Relaxed structures: Bi2Se3 on WSTe

In the stack, the two sheets are strained by up to about 3% to share a cell.

The stack (Bi18S13Se27Te13W13), relaxed in r2SCAN+rVV10:
84
Lattice="12.2368 0 0 -6.1184 10.5974 0 0 0 28.0093" pbc="T T F"
S 7.052 0.271 7.018
S 3.768 1.082 7.019
S 0.476 1.904 7.008
S 9.413 2.726 7.011
S 6.118 3.533 7.024
S 2.825 4.351 7.022
S -0.465 5.173 7.019
S 8.476 5.979 7.023
S 5.174 6.789 7.017
S 1.873 7.61 7.02
S -1.41 8.418 7.024
S -4.702 9.231 7.013
S 4.231 10.053 7.006
W 8.938 0.822 8.462
W 5.646 1.631 8.481
W 2.36 2.444 8.471
W -0.934 3.267 8.464
W 8.003 4.078 8.478
W 4.706 4.891 8.482
W 1.415 5.709 8.483
W -1.88 6.521 8.486
W 7.056 7.33 8.475
W 3.757 8.152 8.468
W 0.467 8.97 8.484
W -2.823 9.775 8.477
W 6.118 10.593 8.454
Te 0.473 1.891 10.333
Te 9.428 2.719 10.342
Te -4.72 9.234 10.344
Te 4.232 10.063 10.329
Te 7.066 0.283 10.357
Te 3.761 1.078 10.359
Te 6.122 3.534 10.365
Te 2.825 4.34 10.363
Te -0.462 5.156 10.361
Te 8.471 5.977 10.365
Te 5.166 6.801 10.356
Te 1.882 7.617 10.362
Te -1.415 8.423 10.369
Se 0.305 2.54 13.976
Se 4.39 2.53 13.954
Se 8.452 2.521 13.968
Se -1.736 6.063 13.954
Se 2.349 6.055 13.957
Se 6.433 6.055 13.958
Se -3.753 9.594 13.967
Se 0.31 9.579 13.958
Se 4.393 9.579 13.982
Bi 0.309 7.236 15.55
Bi 0.312 0.17 15.567
Bi 4.388 0.169 15.554
Bi 8.461 0.169 15.562
Bi -1.731 3.707 15.559
Bi 2.352 3.708 15.557
Bi 6.426 3.702 15.555
Bi -3.766 7.23 15.553
Bi 4.39 7.231 15.559
Se 2.351 1.346 17.499
Se 6.433 1.349 17.503
Se 10.509 1.348 17.491
Se 0.308 4.878 17.499
Se 4.387 4.878 17.507
Se 8.467 4.882 17.504
Se -1.728 8.412 17.5
Se 2.349 8.412 17.498
Se 6.426 8.414 17.496
Bi 0.31 2.527 19.467
Bi 4.389 2.526 19.465
Bi 8.466 2.525 19.466
Bi -1.73 6.057 19.467
Bi 2.35 6.058 19.465
Bi 6.429 6.056 19.465
Bi -3.767 9.59 19.466
Bi 0.309 9.59 19.466
Bi 4.39 9.589 19.466
Se 0.308 0.169 21.044
Se 4.388 0.169 21.048
Se 8.47 0.17 21.046
Se -1.728 3.7 21.048
Se 2.348 3.701 21.048
Se 6.43 3.702 21.05
Se -3.77 7.234 21.047
Se 0.311 7.235 21.048
Se 4.388 7.238 21.047
